Relaxed structures: Cmcm NbB(010) on R-3m Bi2Te2Se(0001)

11 cells of NbB(010) on 7 of Bi2Te2Se(0001), with [20-1] along [10-10]; the film is strained by +2.2% and −4.0% in the plane and +0.6% along its normal. The learned potential PET-MAD placed the film on the substrate, for up to three pairs of terminations. DFT then relaxed up to 6 Å on each side of the interface, with the rest of the substrate held and the rest of the film rigid, and the same atoms of each slab alone.

The interface (66 B, 42 Bi, 66 Nb, 21 Se and 42 Te atoms), relaxed in r2SCAN+rVV10:
237
Lattice="0 7.4588 0 -15.0721 -3.7294 0 0 0 56" pbc="T T F"
Te -15.064 -3.725 7.059
Te -12.911 0.005 7.059
Te -8.604 0.005 7.059
Te -4.298 0.005 7.059
Te -10.757 3.734 7.059
Te -6.451 3.734 7.059
Te -2.145 3.734 7.059
Bi -12.913 -2.481 8.814
Bi -15.066 1.248 8.814
Bi -10.76 1.248 8.814
Bi -6.453 1.248 8.814
Bi -2.147 1.248 8.814
Bi -8.606 4.977 8.814
Bi -4.3 4.977 8.814
Se -15.068 -1.24 10.665
Se -10.761 -1.24 10.665
Se -6.455 -1.24 10.665
Se -12.914 2.49 10.665
Se -8.608 2.49 10.665
Se -4.302 2.49 10.665
Se -2.148 6.219 10.665
Bi -12.919 0 12.502
Bi -8.613 0 12.502
Bi -4.306 0 12.502
Bi 0 0 12.502
Bi -10.766 3.729 12.502
Bi -6.46 3.729 12.502
Bi -2.153 3.729 12.502
Te -12.919 -2.486 14.26
Te -10.766 1.243 14.26
Te -6.46 1.243 14.26
Te -2.153 1.243 14.26
Te -8.613 4.972 14.26
Te -4.306 4.972 14.26
Te 0 4.973 14.26
Te -10.766 -1.243 17.365
Te -6.46 -1.243 17.365
Te -12.919 2.486 17.365
Te -8.613 2.486 17.365
Te -4.306 2.486 17.365
Te 0 2.486 17.365
Te -2.153 6.216 17.365
Bi -12.919 0 19.123
Bi -8.613 0 19.123
Bi -4.306 0 19.123
Bi 0 0 19.123
Bi -10.766 3.729 19.123
Bi -6.46 3.729 19.123
Bi -2.153 3.729 19.123
Se -12.919 -2.486 20.97
Se -10.766 1.243 20.97
Se -6.46 1.243 20.97
Se -2.153 1.243 20.97
Se -8.613 4.972 20.97
Se -4.306 4.972 20.97
Se 0 4.973 20.97
Bi -10.766 -1.243 22.817
Bi -6.46 -1.243 22.817
Bi -12.919 2.486 22.817
Bi -8.613 2.486 22.817
Bi -4.306 2.486 22.817
Bi 0 2.486 22.817
Bi -2.153 6.216 22.817
Te -12.919 0 24.575
Te -8.613 0 24.575
Te -4.306 0 24.575
Te 0 0 24.575
Te -10.766 3.729 24.575
Te -6.46 3.729 24.575
Te -2.153 3.729 24.575
Te -12.919 -2.486 27.68
Te -10.766 1.243 27.68
Te -6.46 1.243 27.68
Te -2.153 1.243 27.68
Te -8.613 4.972 27.68
Te -4.306 4.972 27.68
Te 0 4.972 27.68
Bi -10.766 -1.243 29.438
Bi -6.46 -1.243 29.438
Bi -12.919 2.486 29.438
Bi -8.613 2.486 29.438
Bi -4.306 2.486 29.438
Bi 0 2.486 29.438
Bi -2.153 6.216 29.438
Se -4.35 -0.02 31.188
Se -6.521 3.797 31.223
Se -8.553 0.019 31.293
Se -0.048 0.001 31.27
Se -12.956 0.098 31.346
Se -10.725 3.594 31.338
Se -2.145 3.704 31.273
Bi -2.667 1.591 33.016
Bi -14.573 1.601 33.068
Bi -8.454 4.306 33.071
Bi -13.017 -3.072 33.188
Bi -9.811 1.492 33.181
Bi -5.648 1.327 33.308
Bi -4.407 -0.84 35.009
Te -14.399 -1.213 35.112
Te -10.94 -2.286 35.487
Te -8.135 0.119 35.73
Te -6.713 3.981 35.717
Te -1.045 6.68 35.748
Te -12.154 1.543 35.805
Te -2.718 2.722 35.85
Nb -12.825 -0.716 37.533
Nb -6.066 -1.085 37.573
Nb -3.254 0.354 37.578
Nb -0.551 1.617 37.552
Nb -8.734 5.12 37.598
Nb -10.136 0.657 37.745
Nb -7.389 2.034 37.684
Nb -14.192 2.318 37.713
Nb -4.704 3.342 37.725
Nb -11.496 3.615 37.691
Nb -1.887 4.729 37.692
B -13.534 -2.95 38.494
B -10.804 -1.532 38.544
B -14.912 0.136 38.497
B -5.341 1.157 38.502
B -9.44 2.85 38.536
B -3.963 5.551 38.493
B -8.069 -0.212 38.602
B -12.171 1.471 38.636
B -2.594 2.506 38.595
B -6.722 4.234 38.597
B -1.22 6.93 38.58
B -14.915 -3.595 39.439
B -12.177 -2.239 39.412
B -6.696 0.475 39.447
B -1.21 3.181 39.437
B -2.598 6.246 39.432
B -9.44 -0.879 39.479
B -13.549 0.789 39.471
B -3.969 1.828 39.457
B -10.806 2.162 39.515
B -8.083 3.539 39.469
B -5.33 4.897 39.454
Nb -14.234 -1.401 40.187
Nb -4.647 -0.372 40.2
Nb -1.905 0.982 40.249
Nb -10.119 4.379 40.233
Nb -7.383 -1.72 40.265
Nb -11.5 -0.055 40.273
Nb -8.754 1.33 40.27
Nb -6.019 2.671 40.263
Nb -12.871 3.026 40.278
Nb -3.277 4.045 40.254
Nb -0.53 5.383 40.255
Nb -14.922 -3.592 42.102
Nb -12.183 -2.24 42.105
Nb -9.44 -0.883 42.111
Nb -6.696 0.477 42.108
Nb -13.557 0.812 42.106
Nb -3.96 1.831 42.1
Nb -10.809 2.167 42.107
Nb -1.217 3.186 42.098
Nb -8.071 3.529 42.11
Nb -5.327 4.884 42.101
Nb -2.591 6.237 42.098
B -7.385 -1.73 42.861
B -14.236 -1.391 42.861
B -4.645 -0.373 42.861
B -11.496 -0.034 42.861
B -1.904 0.983 42.861
B -8.755 1.322 42.861
B -6.015 2.678 42.861
B -12.866 3.017 42.861
B -3.275 4.034 42.861
B -10.126 4.373 42.861
B -0.534 5.39 42.861
B -6.015 -1.05 43.874
B -12.866 -0.711 43.874
B -3.274 0.306 43.874
B -10.125 0.645 43.874
B -0.534 1.662 43.874
B -7.385 2.001 43.874
B -14.236 2.34 43.874
B -4.645 3.357 43.874
B -11.496 3.696 43.874
B -1.904 4.713 43.874
B -8.755 5.052 43.874
Nb -13.551 -2.915 44.641
Nb -10.81 -1.559 44.641
Nb -8.07 -0.203 44.641
Nb -14.921 0.136 44.641
Nb -5.33 1.153 44.641
Nb -12.181 1.493 44.641
Nb -2.589 2.51 44.641
Nb -9.44 2.849 44.641
Nb -6.7 4.205 44.641
Nb -3.959 5.561 44.641
Nb -1.219 6.917 44.641
Nb -6.015 -1.053 46.466
Nb -12.866 -0.714 46.466
Nb -3.274 0.303 46.466
Nb -10.125 0.643 46.466
Nb -0.534 1.66 46.466
Nb -7.385 1.999 46.466
Nb -14.236 2.338 46.466
Nb -4.644 3.355 46.466
Nb -11.495 3.694 46.466
Nb -1.904 4.711 46.466
Nb -8.755 5.05 46.466
B -13.552 -2.918 47.247
B -10.812 -1.562 47.247
B -8.072 -0.205 47.247
B -14.923 0.134 47.247
B -5.331 1.151 47.247
B -12.182 1.49 47.247
B -2.591 2.507 47.247
B -9.442 2.846 47.247
B -6.702 4.202 47.247
B -3.961 5.558 47.247
B -1.221 6.914 47.247
B -14.923 -3.597 48.204
B -12.182 -2.241 48.204
B -9.442 -0.885 48.204
B -6.702 0.471 48.204
B -13.553 0.81 48.204
B -3.961 1.827 48.204
B -10.812 2.166 48.204
B -1.221 3.183 48.204
B -8.072 3.522 48.204
B -5.331 4.878 48.204
B -2.591 6.234 48.204
Nb -7.388 -1.73 48.969
Nb -14.239 -1.391 48.969
Nb -4.647 -0.374 48.969
Nb -11.498 -0.035 48.969
Nb -1.907 0.982 48.969
Nb -8.758 1.321 48.969
Nb -6.018 2.677 48.969
Nb -12.869 3.016 48.969
Nb -3.277 4.033 48.969
Nb -10.128 4.372 48.969
Nb -0.537 5.389 48.969

The strained slab of Cmcm NbB(010) alone (66 B and 66 Nb atoms), relaxed in r2SCAN+rVV10:
132
Lattice="0 7.4588 0 -15.0721 -3.7294 0 0 0 25.6" pbc="T T F"
Nb -6.025 -1.025 7.151
Nb -12.876 -0.686 7.151
Nb -3.285 0.331 7.151
Nb -10.136 0.67 7.151
Nb -0.544 1.687 7.151
Nb -7.396 2.026 7.151
Nb -14.247 2.365 7.151
Nb -4.655 3.382 7.151
Nb -11.506 3.721 7.151
Nb -1.915 4.738 7.151
Nb -8.766 5.077 7.151
B -13.561 -2.89 7.943
B -10.821 -1.534 7.943
B -8.081 -0.178 7.943
B -14.932 0.161 7.943
B -5.34 1.178 7.943
B -12.191 1.517 7.943
B -2.6 2.534 7.943
B -9.451 2.874 7.943
B -6.71 4.23 7.943
B -3.97 5.586 7.943
B -1.23 6.942 7.943
B -14.932 -3.568 8.865
B -12.191 -2.212 8.865
B -9.451 -0.856 8.865
B -6.711 0.5 8.865
B -13.562 0.839 8.865
B -3.97 1.856 8.865
B -10.821 2.195 8.865
B -1.23 3.212 8.865
B -8.081 3.552 8.865
B -5.34 4.908 8.865
B -2.6 6.264 8.865
Nb -7.396 -1.703 9.669
Nb -14.247 -1.364 9.669
Nb -4.655 -0.347 9.669
Nb -11.506 -0.008 9.669
Nb -1.915 1.009 9.669
Nb -8.766 1.348 9.669
Nb -6.025 2.704 9.669
Nb -12.876 3.043 9.669
Nb -3.285 4.06 9.669
Nb -10.136 4.399 9.669
Nb -0.545 5.416 9.669
Nb -14.931 -3.568 11.543
Nb -12.191 -2.212 11.543
Nb -9.451 -0.856 11.543
Nb -6.71 0.5 11.543
Nb -13.561 0.839 11.543
Nb -3.97 1.856 11.543
Nb -10.821 2.195 11.543
Nb -1.23 3.212 11.543
Nb -8.081 3.551 11.543
Nb -5.34 4.908 11.543
Nb -2.6 6.264 11.543
B -7.396 -1.704 12.294
B -14.247 -1.365 12.294
B -4.655 -0.348 12.294
B -11.506 -0.009 12.294
B -1.915 1.008 12.294
B -8.766 1.347 12.294
B -6.025 2.704 12.294
B -12.876 3.043 12.294
B -3.285 4.06 12.294
B -10.136 4.399 12.294
B -0.545 5.416 12.294
B -6.025 -1.025 13.307
B -12.876 -0.686 13.307
B -3.285 0.331 13.307
B -10.136 0.67 13.307
B -0.544 1.688 13.307
B -7.395 2.026 13.307
B -14.246 2.366 13.307
B -4.655 3.383 13.307
B -11.506 3.722 13.307
B -1.915 4.739 13.307
B -8.766 5.078 13.307
Nb -13.561 -2.889 14.074
Nb -10.821 -1.533 14.074
Nb -8.081 -0.177 14.074
Nb -14.931 0.162 14.074
Nb -5.34 1.179 14.074
Nb -12.191 1.518 14.074
Nb -2.6 2.535 14.074
Nb -9.451 2.874 14.074
Nb -6.71 4.23 14.074
Nb -3.97 5.587 14.074
Nb -1.23 6.943 14.074
Nb -6.025 -1.027 15.9
Nb -12.876 -0.688 15.9
Nb -3.285 0.329 15.9
Nb -10.136 0.668 15.9
Nb -0.544 1.685 15.9
Nb -7.395 2.024 15.9
Nb -14.246 2.363 15.9
Nb -4.655 3.38 15.9
Nb -11.506 3.719 15.9
Nb -1.915 4.737 15.9
Nb -8.765 5.076 15.9
B -13.563 -2.892 16.68
B -10.822 -1.536 16.68
B -8.082 -0.18 16.68
B -14.933 0.159 16.68
B -5.342 1.176 16.68
B -12.193 1.516 16.68
B -2.601 2.533 16.68
B -9.452 2.872 16.68
B -6.712 4.228 16.68
B -3.972 5.584 16.68
B -1.231 6.94 16.68
B -14.933 -3.572 17.638
B -12.193 -2.216 17.638
B -9.452 -0.86 17.638
B -6.712 0.497 17.638
B -13.563 0.836 17.638
B -3.972 1.853 17.638
B -10.822 2.192 17.638
B -1.231 3.209 17.638
B -8.082 3.548 17.638
B -5.342 4.904 17.638
B -2.601 6.26 17.638
Nb -7.398 -1.705 18.402
Nb -14.249 -1.365 18.402
Nb -4.658 -0.348 18.402
Nb -11.509 -0.009 18.402
Nb -1.918 1.008 18.402
Nb -8.768 1.347 18.402
Nb -6.028 2.703 18.402
Nb -12.879 3.042 18.402
Nb -3.288 4.059 18.402
Nb -10.139 4.398 18.402
Nb -0.547 5.415 18.402
